Relaxed structures from a DFT study of these cases:
- bis(cyclopentadienyl)cobalt adsorbed on a full inhibitor layer of acetic acid (bound by AcOH → C2H3O2* + ½ H2; 6.7 per nm²) on bare Cu(111)
- bis(cyclopentadienyl)cobalt adsorbed on a full inhibitor layer of acetic acid (bound by AcOH → C2H3O2* + ½ H2; 6.7 per nm²), less one molecule per cell, on bare Cu(111)
- the reaction CoCp2 → C10H9Co* + H* (by C-H scission; CoCp2 = bis(cyclopentadienyl)cobalt) at a full inhibitor layer of acetic acid (bound by AcOH → C2H3O2* + ½ H2; 6.7 per nm²), less one molecule per cell, on bare Cu(111)

They can include metastable forms and reference structures, such as a clean host or a free molecule. Learned potentials proposed many of the starting structures, and made any amorphous part.

A slab (C30CoCu108H40O20, net moment 3 μB), relaxed in r2SCAN+rVV10 with the first 54 atoms held:
199
Lattice="13.0813 0 0 -6.5407 11.3288 0 0 0 30" pbc="T T F"
Cu 2.907 0 6
Cu 7.267 0 6
Cu 11.628 0 6
Cu 0.727 1.259 6
Cu 5.087 1.259 6
Cu 9.448 1.259 6
Cu -1.454 2.518 6
Cu 2.907 2.518 6
Cu 7.267 2.518 6
Cu 0.727 3.776 6
Cu 5.087 3.776 6
Cu 9.448 3.776 6
Cu -1.454 5.035 6
Cu 2.907 5.035 6
Cu 7.267 5.035 6
Cu -3.634 6.294 6
Cu 0.727 6.294 6
Cu 5.087 6.294 6
Cu -1.454 7.553 6
Cu 2.907 7.553 6
Cu 7.267 7.553 6
Cu -3.634 8.811 6
Cu 0.727 8.811 6
Cu 5.087 8.811 6
Cu -5.814 10.07 6
Cu -1.453 10.07 6
Cu 2.907 10.07 6
Cu 1.454 0 8.056
Cu 5.814 0 8.056
Cu 10.174 0 8.056
Cu -0.727 1.259 8.056
Cu 3.634 1.259 8.056
Cu 7.994 1.259 8.056
Cu 1.454 2.518 8.056
Cu 5.814 2.518 8.056
Cu 10.174 2.518 8.056
Cu -0.727 3.776 8.056
Cu 3.634 3.776 8.056
Cu 7.994 3.776 8.056
Cu -2.907 5.035 8.056
Cu 1.454 5.035 8.056
Cu 5.814 5.035 8.056
Cu -0.727 6.294 8.056
Cu 3.634 6.294 8.056
Cu 7.994 6.294 8.056
Cu -2.907 7.553 8.056
Cu 1.454 7.553 8.056
Cu 5.814 7.553 8.056
Cu -5.087 8.811 8.056
Cu -0.727 8.811 8.056
Cu 3.634 8.811 8.056
Cu -2.907 10.07 8.056
Cu 1.454 10.07 8.056
Cu 5.814 10.07 8.056
Cu 2.162 1.239 10.135
Cu 6.542 1.256 10.076
Cu -0.013 2.479 10.143
Cu 4.357 2.486 10.116
Cu 8.711 2.501 10.123
Cu 2.171 3.723 10.069
Cu 10.89 3.747 10.133
Cu 6.547 3.783 10.093
Cu 0 4.999 10.089
Cu 4.351 4.999 10.088
Cu 8.725 5.032 10.118
Cu -2.19 6.271 10.102
Cu 2.166 6.286 10.067
Cu 6.512 6.291 10.088
Cu -0.011 7.541 10.065
Cu 4.353 7.548 10.117
Cu 8.701 7.538 10.133
Cu -2.208 8.778 10.093
Cu 2.191 8.811 10.083
Cu 6.527 8.8 10.137
Cu -4.386 10.047 10.144
Cu -0.004 10.066 10.061
Cu -2.209 11.317 10.083
Cu 2.197 11.316 10.138
Cu 10.879 1.234 10.153
Cu 4.352 10.058 10.179
Cu 6.525 11.307 10.182
Cu 2.858 5.007 12.023
Cu 5.113 1.162 12.106
Cu 7.219 2.539 12.117
Cu 0.75 3.722 12.116
Cu 5.095 3.75 12.128
Cu 9.42 3.781 12.148
Cu -1.455 4.958 12.114
Cu 7.265 5.065 12.099
Cu 4.977 6.228 12.104
Cu 0.746 6.329 12.063
Cu 2.851 7.535 12.091
Cu 7.232 7.506 12.144
Cu -1.424 7.59 12.121
Cu 0.7 8.838 12.062
Cu -1.434 10.029 12.054
Cu -3.609 11.289 12.125
Cu 0.69 11.301 12.085
Cu 0.757 1.22 12.218
Cu 9.353 1.256 12.215
Cu 2.969 2.494 12.16
Cu 11.625 2.497 12.161
Cu -3.586 6.293 12.155
Cu -3.6 8.791 12.173
Cu 5.055 8.766 12.18
Cu 7.256 9.998 12.218
Cu 2.835 10.052 12.225
Cu 5.034 11.316 12.225
O -0.677 6.211 13.496
O 1.64 4.519 13.795
O 7.051 6.221 13.833
O 6.236 3.133 13.931
O 2.977 0.079 14.043
O 5.566 1.007 14.042
O 2.556 7.49 14.007
O 8.863 1.532 14.138
O -1.401 2.441 14.1
O 3.269 3.034 14.132
O 9.135 3.76 14.075
O 4.878 5.78 14.084
O -3.401 6.46 14.101
O -3.213 8.688 14.102
O 5.21 8.657 14.134
O 11.526 0.207 14.181
O 1.086 1.269 14.17
O 2.483 9.732 14.152
O 7.194 9.69 14.179
C 2.504 3.934 14.543
C 5.801 2.116 14.578
C 6.022 5.958 14.55
C 2.07 0.662 14.682
C 11.649 1.339 14.716
C 8.951 2.672 14.68
C -3.335 7.573 14.682
C 2.587 8.577 14.654
C 6.179 9.196 14.734
C -0.576 6.367 14.821
H -0.406 4.296 15.263
H -2.028 4.927 15.344
O -0.221 7.42 15.31
C -0.989 5.154 15.596
H 2.649 5.496 15.939
C 5.561 2.242 16.049
C 2.56 4.409 15.961
C 6.274 5.853 16.022
C 2.731 8.453 16.14
H 0.84 10.298 16.104
C 2.168 0.626 16.181
C 11.756 1.391 16.216
C 8.825 2.757 16.178
H 6.936 5.001 16.178
C -3.379 7.578 16.187
C 6.1 9.255 16.237
H -1.791 9.92 16.229
H 4.568 1.855 16.263
H 5.641 3.273 16.379
H 7.944 3.344 16.424
H 6.817 6.732 16.363
H 3.432 7.648 16.361
H 3.176 0.366 16.485
H -0.39 0.921 16.51
H 3.389 3.959 16.5
H 1.618 4.164 16.457
H -3.951 8.438 16.536
H 5.625 10.201 16.495
H -5.049 11.179 16.545
H 1.863 1.578 16.616
H 6.269 1.614 16.59
H 8.733 1.771 16.627
H -1.329 2.417 16.575
H 9.687 3.288 16.58
H 5.351 5.726 16.583
H -3.8 6.647 16.561
H -2.36 7.692 16.563
H 1.757 8.185 16.55
H 5.48 8.457 16.631
H 3.064 9.389 16.584
H 10.934 0.831 16.665
H -0.876 5.322 16.665
H 7.092 9.227 16.685
C -1.187 10.329 17.027
C 0.221 10.52 16.96
H 0.788 6.499 17.653
C 0.633 11.151 18.168
C -1.639 10.846 18.269
H 8.185 0.09 18.436
H -1.715 6.673 18.629
C 0.5 6.985 18.572
Co -0.192 9.133 18.596
H -2.655 10.829 18.636
C 6.021 0.029 18.971
C -0.829 7.107 19.066
H 2.432 7.779 19.338
C 1.366 7.661 19.462
H 6.008 0.448 19.966
C -0.774 7.863 20.272
C 0.584 8.205 20.51
H -1.612 8.119 20.901
H 0.952 8.799 21.333

A slab (C28CoCu108H37O18, net moment 0.6 μB), relaxed in r2SCAN+rVV10 with the first 54 atoms held:
192
Lattice="13.0813 0 0 -6.5407 11.3288 0 0 0 27.5" pbc="T T F"
Cu 2.907 0 6
Cu 7.267 0 6
Cu 11.628 0 6
Cu 0.727 1.259 6
Cu 5.087 1.259 6
Cu 9.448 1.259 6
Cu -1.454 2.518 6
Cu 2.907 2.518 6
Cu 7.267 2.518 6
Cu 0.727 3.776 6
Cu 5.087 3.776 6
Cu 9.448 3.776 6
Cu -1.454 5.035 6
Cu 2.907 5.035 6
Cu 7.267 5.035 6
Cu -3.634 6.294 6
Cu 0.727 6.294 6
Cu 5.087 6.294 6
Cu -1.454 7.553 6
Cu 2.907 7.553 6
Cu 7.267 7.553 6
Cu -3.634 8.811 6
Cu 0.727 8.811 6
Cu 5.087 8.811 6
Cu -5.814 10.07 6
Cu -1.453 10.07 6
Cu 2.907 10.07 6
Cu 1.454 0 8.055
Cu 5.814 0 8.055
Cu 10.174 0 8.055
Cu -0.727 1.259 8.055
Cu 3.634 1.259 8.055
Cu 7.994 1.259 8.055
Cu 1.454 2.518 8.055
Cu 5.814 2.518 8.055
Cu 10.174 2.518 8.055
Cu -0.727 3.776 8.055
Cu 3.634 3.776 8.055
Cu 7.994 3.776 8.055
Cu -2.907 5.035 8.055
Cu 1.454 5.035 8.055
Cu 5.814 5.035 8.055
Cu -0.727 6.294 8.055
Cu 3.634 6.294 8.055
Cu 7.994 6.294 8.055
Cu -2.907 7.553 8.055
Cu 1.454 7.553 8.055
Cu 5.814 7.553 8.055
Cu -5.087 8.811 8.055
Cu -0.727 8.811 8.055
Cu 3.634 8.811 8.055
Cu -2.907 10.07 8.055
Cu 1.454 10.07 8.055
Cu 5.814 10.07 8.055
Cu 6.499 1.234 10.056
Cu 10.902 1.217 10.135
Cu 0.009 2.496 10.142
Cu 8.746 2.495 10.081
Cu 2.149 3.742 10.094
Cu 6.526 3.759 10.052
Cu 10.886 3.773 10.14
Cu -0.027 5.009 10.136
Cu 4.364 5.012 10.083
Cu 8.709 4.999 10.118
Cu -2.197 6.273 10.112
Cu 2.147 6.286 10.103
Cu 6.534 6.279 10.104
Cu 0 7.548 10.073
Cu 4.343 7.512 10.093
Cu -4.356 7.551 10.092
Cu -2.193 8.815 10.122
Cu 2.188 8.785 10.076
Cu 6.563 8.797 10.097
Cu -0.023 10.051 10.074
Cu 4.352 10.065 10.09
Cu -2.212 11.321 10.148
Cu 2.181 11.317 10.085
Cu 2.165 1.252 10.168
Cu 4.339 2.497 10.159
Cu -4.373 10.061 10.168
Cu 6.54 11.313 10.168
Cu 7.258 0.02 12.029
Cu 7.26 2.472 11.977
Cu 2.905 5.035 12.013
Cu 5.075 8.766 12.008
Cu 11.607 2.487 12.1
Cu 5.105 3.772 12.127
Cu 7.246 4.951 12.093
Cu 0.717 6.29 12.125
Cu 9.411 6.256 12.101
Cu -1.431 7.546 12.061
Cu 7.262 7.509 12.115
Cu 0.745 8.835 12.062
Cu 2.906 10.034 12.09
Cu 2.88 0.004 12.193
Cu 9.448 1.224 12.159
Cu 0.674 1.252 12.241
Cu 5.111 1.261 12.197
Cu 2.907 2.562 12.202
Cu 9.424 3.717 12.219
Cu 0.683 3.779 12.196
Cu -1.529 4.998 12.218
Cu 5.069 6.295 12.155
Cu 2.916 7.502 12.167
Cu -3.582 8.787 12.178
Cu 7.253 10.009 12.206
Cu -1.421 10.066 12.155
Cu 5.058 11.281 12.228
O -0.199 7.102 13.805
O 1.768 9.628 13.786
O 6.129 4.186 13.894
O 8.22 6.723 13.853
O 2.778 0.148 14.144
O 5.474 1.087 14.149
O 8.919 1.258 14.074
O 3.07 3.324 14.098
O 1.032 4.264 14.121
O 6.881 9.555 14.129
O -1.13 10.168 14.095
O 4.848 10.505 14.106
O 0.826 1.253 14.237
O 9.005 3.501 14.186
O -1.682 5.477 14.212
O 5.171 6.188 14.16
O 2.776 7.674 14.187
O -3.479 8.456 14.165
C 8.686 2.367 14.641
C 2.165 4.034 14.628
C 5.72 5.157 14.612
C -0.978 6.442 14.583
C -4.217 7.548 14.597
C 2.19 8.708 14.57
C 5.738 9.77 14.626
C 1.885 0.793 14.749
C -1.106 11.276 14.694
H 6.858 2.46 15.614
H 5.201 7.994 15.596
H 3.021 5.642 15.666
H 10.074 0.675 15.945
C 7.895 2.305 15.917
H -0.314 3.661 15.893
C 2.492 4.719 15.929
C 5.407 9.028 15.893
H 10.153 4.001 15.992
C -1.022 6.939 15.997
H -1.256 8.006 15.958
C 1.926 8.925 16.03
H 12.694 0.615 16.114
C 5.936 5.045 16.095
C 8.71 7.357 16.078
C 2.14 1.047 16.217
H 0.846 8.919 16.17
C -1.107 11.21 16.201
H 3.148 1.448 16.316
H 7.011 5.033 16.279
H 9.081 6.366 16.345
H 7.649 7.388 16.323
H 2.292 9.911 16.319
H 7.972 1.322 16.374
H -0.032 6.823 16.442
H 4.534 9.443 16.385
H 3.144 4.102 16.545
H 5.53 4.099 16.452
H 1.586 4.987 16.468
H -1.916 10.55 16.517
H -0.165 10.777 16.541
H 5.315 0.867 16.645
H 1.418 1.747 16.633
H 8.185 3.085 16.617
H 5.476 5.877 16.624
H -1.752 6.406 16.596
H -3.831 8.123 16.63
H 2.387 8.151 16.64
H 6.259 9.041 16.571
H 2.098 0.102 16.764
C -0.874 3.79 16.811
C 10.615 0.645 16.881
C 10.787 3.964 16.866
C 12.04 0.588 16.972
Co 11.375 2.272 17.888
C -0.367 3.835 18.138
C 10.094 0.668 18.197
C 10.411 4.075 18.226
C 12.404 0.532 18.343
H 0.663 3.704 18.435
H 9.054 0.754 18.475
H 9.406 4.176 18.608
H 0.326 0.514 18.739
C -1.482 3.952 19.018
C 11.202 0.643 19.103
H -1.438 3.963 20.097
H 11.136 0.686 20.18

A slab (C28CoCu108H37O18, net moment 0.6 μB), relaxed in r2SCAN+rVV10 with the first 54 atoms held:
192
Lattice="13.0813 0 0 -6.5407 11.3288 0 0 0 27.5" pbc="T T F"
Cu 2.907 0 6
Cu 7.267 0 6
Cu 11.628 0 6
Cu 0.727 1.259 6
Cu 5.087 1.259 6
Cu 9.448 1.259 6
Cu -1.454 2.518 6
Cu 2.907 2.518 6
Cu 7.267 2.518 6
Cu 0.727 3.776 6
Cu 5.087 3.776 6
Cu 9.448 3.776 6
Cu -1.454 5.035 6
Cu 2.907 5.035 6
Cu 7.267 5.035 6
Cu -3.634 6.294 6
Cu 0.727 6.294 6
Cu 5.087 6.294 6
Cu -1.454 7.553 6
Cu 2.907 7.553 6
Cu 7.267 7.553 6
Cu -3.634 8.811 6
Cu 0.727 8.811 6
Cu 5.087 8.811 6
Cu -5.814 10.07 6
Cu -1.453 10.07 6
Cu 2.907 10.07 6
Cu 1.454 0 8.055
Cu 5.814 0 8.055
Cu 10.174 0 8.055
Cu -0.727 1.259 8.055
Cu 3.634 1.259 8.055
Cu 7.994 1.259 8.055
Cu 1.454 2.518 8.055
Cu 5.814 2.518 8.055
Cu 10.174 2.518 8.055
Cu -0.727 3.776 8.055
Cu 3.634 3.776 8.055
Cu 7.994 3.776 8.055
Cu -2.907 5.035 8.055
Cu 1.454 5.035 8.055
Cu 5.814 5.035 8.055
Cu -0.727 6.294 8.055
Cu 3.634 6.294 8.055
Cu 7.994 6.294 8.055
Cu -2.907 7.553 8.055
Cu 1.454 7.553 8.055
Cu 5.814 7.553 8.055
Cu -5.087 8.811 8.055
Cu -0.727 8.811 8.055
Cu 3.634 8.811 8.055
Cu -2.907 10.07 8.055
Cu 1.454 10.07 8.055
Cu 5.814 10.07 8.055
Cu 6.499 1.235 10.055
Cu 10.902 1.217 10.135
Cu 0.009 2.497 10.142
Cu 8.747 2.495 10.082
Cu 2.149 3.742 10.094
Cu 6.526 3.759 10.051
Cu 10.886 3.773 10.14
Cu -0.028 5.01 10.136
Cu 4.364 5.012 10.082
Cu 8.709 4.999 10.119
Cu -2.197 6.274 10.113
Cu 2.147 6.287 10.102
Cu 6.535 6.279 10.104
Cu 0 7.548 10.074
Cu 4.343 7.512 10.093
Cu -4.355 7.552 10.092
Cu -2.193 8.815 10.122
Cu 2.189 8.785 10.076
Cu 6.564 8.797 10.097
Cu -0.023 10.051 10.074
Cu 4.352 10.065 10.09
Cu -2.212 11.321 10.148
Cu 2.181 11.317 10.085
Cu 2.164 1.252 10.168
Cu 4.338 2.497 10.157
Cu -4.373 10.062 10.168
Cu 6.54 11.314 10.168
Cu 7.258 0.02 12.029
Cu 7.26 2.471 11.978
Cu 2.906 5.036 12.013
Cu 5.075 8.766 12.008
Cu 11.607 2.487 12.099
Cu 5.104 3.771 12.124
Cu 7.245 4.95 12.096
Cu 0.717 6.29 12.125
Cu 9.41 6.255 12.101
Cu -1.431 7.546 12.063
Cu 7.262 7.51 12.115
Cu 0.745 8.835 12.062
Cu 2.905 10.035 12.09
Cu 2.879 0.005 12.193
Cu 9.448 1.224 12.16
Cu 0.674 1.253 12.239
Cu 5.111 1.262 12.197
Cu 2.907 2.562 12.202
Cu 9.424 3.716 12.22
Cu 0.684 3.78 12.196
Cu -1.529 4.998 12.219
Cu 5.069 6.296 12.154
Cu 2.915 7.503 12.165
Cu -3.582 8.788 12.179
Cu 7.253 10.01 12.206
Cu -1.422 10.067 12.155
Cu 5.058 11.281 12.229
O -0.202 7.103 13.804
O 1.764 9.625 13.785
O 6.145 4.196 13.885
O 8.219 6.725 13.85
O 2.777 0.152 14.144
O 5.475 1.09 14.149
O 8.934 1.255 14.079
O 3.076 3.338 14.094
O 1.033 4.267 14.121
O 6.881 9.555 14.127
O -1.132 10.171 14.094
O 4.847 10.503 14.106
O 0.825 1.257 14.235
O 9.012 3.498 14.187
O -1.683 5.476 14.211
O 5.171 6.188 14.159
O 2.776 7.672 14.183
O -3.48 8.457 14.165
C 8.697 2.363 14.644
C 2.168 4.043 14.626
C 5.727 5.16 14.608
C -0.978 6.44 14.583
C -4.219 7.549 14.596
C 2.189 8.705 14.569
C 5.738 9.768 14.625
C 1.885 0.798 14.748
C -1.107 11.279 14.693
H 6.871 2.473 15.621
H 5.198 7.993 15.592
H 3.029 5.646 15.665
C 7.907 2.302 15.921
H -0.271 3.636 15.909
C 2.493 4.728 15.927
C 5.408 9.025 15.891
H 10.068 0.678 15.977
H 10.195 3.985 15.981
C -1.021 6.936 15.998
H -1.261 8.002 15.96
C 1.926 8.919 16.028
H 12.687 0.603 16.113
C 5.936 5.038 16.091
C 8.709 7.354 16.076
C 2.14 1.056 16.214
H 0.846 8.924 16.17
C -1.114 11.21 16.2
H 3.148 1.456 16.312
H 7.01 5.011 16.28
H 9.092 6.365 16.339
H 7.648 7.371 16.321
H 2.303 9.901 16.321
H 7.973 1.315 16.371
H 5.517 4.094 16.439
H -0.029 6.825 16.438
H 4.538 9.442 16.386
H 3.139 4.108 16.547
H 1.587 5.003 16.462
H -1.932 10.56 16.512
H -0.179 10.764 16.542
H 5.319 0.868 16.646
H 1.418 1.756 16.63
H 8.209 3.073 16.626
H 5.482 5.871 16.622
H -1.745 6.398 16.599
H -3.841 8.123 16.631
H 2.38 8.138 16.635
H 6.262 9.033 16.567
H 2.098 0.111 16.763
C -0.838 3.776 16.82
C 10.618 0.649 16.906
C -2.258 3.953 16.86
C 12.045 0.581 16.98
Co 11.401 2.271 17.897
C 10.114 0.683 18.229
C -0.342 3.832 18.152
C 10.435 4.069 18.216
C 12.425 0.53 18.346
H 9.079 0.78 18.519
H 0.684 3.704 18.459
H 9.427 4.173 18.589
H 0.352 0.506 18.73
C -1.465 3.954 19.021
C 11.235 0.654 19.122
H -1.434 3.967 20.099
H 11.183 0.704 20.199

A slab (C28CoCu108H37O18), relaxed in r2SCAN+rVV10 with the first 54 atoms held:
192
Lattice="13.0813 0 0 -6.5407 11.3288 0 0 0 27.5" pbc="T T F"
Cu 2.907 0 6
Cu 7.267 0 6
Cu 11.628 0 6
Cu 0.727 1.259 6
Cu 5.087 1.259 6
Cu 9.448 1.259 6
Cu -1.454 2.518 6
Cu 2.907 2.518 6
Cu 7.267 2.518 6
Cu 0.727 3.776 6
Cu 5.087 3.776 6
Cu 9.448 3.776 6
Cu -1.454 5.035 6
Cu 2.907 5.035 6
Cu 7.267 5.035 6
Cu -3.634 6.294 6
Cu 0.727 6.294 6
Cu 5.087 6.294 6
Cu -1.454 7.553 6
Cu 2.907 7.553 6
Cu 7.267 7.553 6
Cu -3.634 8.811 6
Cu 0.727 8.811 6
Cu 5.087 8.811 6
Cu -5.814 10.07 6
Cu -1.453 10.07 6
Cu 2.907 10.07 6
Cu 1.454 0 8.055
Cu 5.814 0 8.055
Cu 10.174 0 8.055
Cu -0.727 1.259 8.055
Cu 3.634 1.259 8.055
Cu 7.994 1.259 8.055
Cu 1.454 2.518 8.055
Cu 5.814 2.518 8.055
Cu 10.174 2.518 8.055
Cu -0.727 3.776 8.055
Cu 3.634 3.776 8.055
Cu 7.994 3.776 8.055
Cu -2.907 5.035 8.055
Cu 1.454 5.035 8.055
Cu 5.814 5.035 8.055
Cu -0.727 6.294 8.055
Cu 3.634 6.294 8.055
Cu 7.994 6.294 8.055
Cu -2.907 7.553 8.055
Cu 1.454 7.553 8.055
Cu 5.814 7.553 8.055
Cu -5.087 8.811 8.055
Cu -0.727 8.811 8.055
Cu 3.634 8.811 8.055
Cu -2.907 10.07 8.055
Cu 1.454 10.07 8.055
Cu 5.814 10.07 8.055
Cu 0.008 7.535 10.044
Cu 2.175 1.242 10.117
Cu 6.497 1.239 10.057
Cu 10.9 1.262 10.138
Cu 8.729 2.516 10.067
Cu 2.165 3.744 10.137
Cu 6.512 3.757 10.065
Cu -0.016 5.005 10.123
Cu 4.358 5.018 10.12
Cu 8.723 5.01 10.08
Cu -2.193 6.261 10.093
Cu 2.183 6.279 10.105
Cu 6.532 6.3 10.084
Cu 4.352 7.537 10.149
Cu -4.365 7.561 10.081
Cu -2.197 8.813 10.093
Cu 2.192 8.794 10.095
Cu 6.53 8.797 10.141
Cu -0.015 10.045 10.055
Cu 4.346 10.061 10.126
Cu -2.21 11.321 10.143
Cu 2.189 11.319 10.076
Cu 6.534 11.294 10.11
Cu -0.021 2.525 10.158
Cu 4.343 2.503 10.177
Cu 10.903 3.736 10.209
Cu -4.377 10.061 10.169
Cu 7.244 2.479 11.997
Cu 7.25 4.986 12.02
Cu -1.447 7.524 12.011
Cu 0.729 8.815 12.044
Cu 0.708 11.3 12.002
Cu 11.606 0.018 12.147
Cu 0.692 1.233 12.082
Cu 9.409 1.26 12.103
Cu 2.913 5.03 12.088
Cu 0.702 6.271 12.065
Cu 5.131 6.308 12.15
Cu 9.408 6.282 12.071
Cu 7.301 7.537 12.126
Cu -1.425 10.044 12.112
Cu 5.119 1.218 12.212
Cu 2.883 2.466 12.194
Cu 5.111 3.748 12.179
Cu 0.696 3.773 12.224
Cu 9.396 3.786 12.218
Cu -1.517 5.027 12.248
Cu 2.88 7.546 12.168
Cu -3.571 8.8 12.163
Cu 5.054 8.848 12.153
Cu 2.86 10.093 12.155
Cu 7.247 10.055 12.225
Cu -3.662 11.304 12.207
Cu 11.607 2.4 12.536
H 10.868 3.753 13.035
O -0.145 7.267 13.67
O 8.295 1.636 13.807
O 8.333 6.772 13.865
O 2.922 5.05 14.01
O -0.857 10.02 14.004
O 5.525 3.926 14.107
O 5.49 6.171 14.077
O 2.601 7.722 14.116
O -3.254 8.415 14.123
O 5.062 9.012 14.112
O 2.329 9.949 14.09
O 2.888 0.045 14.193
O 5.564 0.922 14.175
O 2.972 2.283 14.163
O 8.63 3.815 14.185
O 0.852 4.22 14.194
O 7.213 9.616 14.172
C 11.8 1.433 14.276
O -1.628 5.736 14.314
C 8.249 2.68 14.548
C -0.837 6.661 14.567
C -3.971 7.499 14.578
C 3.004 1.164 14.746
H 0.822 1.985 14.731
C 1.959 4.61 14.671
C 5.528 5.059 14.662
C 2.487 8.836 14.675
C 6.17 9.142 14.694
C -0.819 11.099 14.656
H 9.855 0.486 14.89
C -0.035 1.385 14.997
C 10.903 0.647 15.091
H 6.561 2.405 15.703
C 7.631 2.489 15.895
H 9.994 4.135 15.886
H -0.829 8.236 15.945
C -3.879 7.159 16.038
C -0.612 7.168 15.959
H 6.441 7.545 15.982
C -0.124 0.507 16.117
H -0.48 4.554 16.069
H -3.192 6.317 16.119
C 6.26 8.612 16.097
C -0.535 10.95 16.131
C 11.609 0.059 16.185
C 3.162 1.215 16.247
C 2.157 4.57 16.163
C 5.627 5.101 16.168
H 0.446 7.048 16.19
C 2.512 8.849 16.185
H 0.505 10.64 16.236
H 7.973 1.554 16.333
Co 11.698 2.016 16.389
H 3.199 4.356 16.377
H 6.661 5.33 16.436
H 8.244 6.836 16.429
H 4.048 1.805 16.48
H 7.826 3.335 16.547
H 2.912 9.793 16.548
H -1.169 10.166 16.545
H 1.525 3.814 16.61
H 5.364 4.143 16.611
H 1.913 5.543 16.596
H 4.988 5.892 16.557
H -3.491 8.002 16.608
H 3.098 8.009 16.554
H 5.315 8.721 16.621
H 1.495 8.755 16.564
H 3.243 0.217 16.671
H 5.852 0.544 16.679
H 2.308 1.736 16.681
C 10.633 3.729 16.657
H -1.214 6.658 16.703
H 7.079 9.066 16.65
H 0.663 0.261 16.812
C -1.053 3.974 16.769
H 4.655 10.76 16.957
C 10.284 2.762 17.65
H 9.313 2.329 17.813
C -0.545 3.172 17.835
H 0.482 3.1 18.155
C 11.456 2.425 18.379
H 11.525 1.691 19.167
